Relaxed structures: R3m InSe(0001) on Fm-3m PbS(111)

2 cells of InSe(0001) on 2 of PbS(111), with [1-210] along [10-1]; the film is strained by +4.5% and +4.5% in the plane and −3.3% along its normal. The learned potential PET-MAD placed the film on the substrate, for up to three pairs of terminations. DFT then relaxed up to 6 Å on each side of the interface, with the rest of the substrate held and the rest of the film rigid, and the same atoms of each slab alone.

The interface (12 In, 14 Pb, 14 S and 12 Se atoms), relaxed in r2SCAN+rVV10:
52
Lattice="4.2033 0 0 0 7.2804 0 0 0 60.48" pbc="T T F"
Pb 2.106 6.238 6.543
S 0.001 5.035 7.855
S 2.097 1.086 8.062
Pb 4.2 0.047 9.695
Pb 2.106 3.638 9.701
S 0.001 2.513 11.369
S 2.101 5.988 11.464
Pb 2.102 1.213 13.147
Pb 0 4.854 13.147
S 0 0 14.863
S 2.102 3.64 14.863
Pb 0 2.427 16.579
Pb 2.102 6.067 16.579
S 2.102 1.213 18.295
S 0 4.854 18.295
Pb 0 0 20.011
Pb 2.102 3.64 20.011
S 0 2.427 21.727
S 2.102 6.067 21.727
Pb 2.102 1.213 23.443
Pb 0 4.854 23.443
S 2.102 3.709 25.127
S 0.001 7.227 25.191
Pb 2.102 6.075 26.846
Pb 0.001 2.357 26.897
S 2.102 1.288 28.535
S 0.002 4.77 28.651
Pb 2.103 3.524 29.92
Se 2.108 6.079 32.44
Se 0.006 2.419 32.516
In 0.006 4.886 33.632
In 2.107 1.187 33.662
In 0.007 4.87 36.435
In 2.108 1.225 36.451
Se 0.007 2.439 37.604
Se 2.108 6.079 37.604
Se 0 0.006 40.627
Se 2.101 3.647 40.627
In 0 2.433 41.797
In 2.102 6.073 41.797
In 0.007 2.44 44.591
In 2.108 6.08 44.591
Se 0.007 0.012 45.757
Se 2.108 3.652 45.757
Se 2.101 1.22 48.78
Se 0 4.86 48.78
In 0 0.006 49.95
In 2.102 3.646 49.95
In 0.009 0.012 52.752
In 2.111 3.653 52.752
Se 2.11 1.225 53.923
Se 0.008 4.865 53.923

The strained slab of R3m InSe(0001) alone (12 In and 12 Se atoms), relaxed in r2SCAN+rVV10:
24
Lattice="4.2033 0 0 0 7.2804 0 0 0 34.56" pbc="T T F"
Se 0.013 2.455 6.553
Se 2.115 6.096 6.552
In 2.115 1.243 7.724
In 0.013 4.883 7.723
In 2.11 1.234 10.525
In 0.009 4.874 10.524
Se 0.008 2.448 11.69
Se 2.11 6.088 11.69
Se 0.001 0.015 14.713
Se 2.103 3.656 14.713
In 0.001 2.442 15.882
In 2.103 6.082 15.882
In 0.008 2.449 18.676
In 2.11 6.089 18.676
Se 0.008 0.021 19.843
Se 2.11 3.661 19.843
Se 2.103 1.229 22.865
Se 0.001 4.869 22.865
In 0.001 0.015 24.035
In 2.103 3.655 24.035
In 0.01 0.021 26.837
In 2.112 3.662 26.837
Se 2.111 1.234 28.008
Se 0.009 4.874 28.008
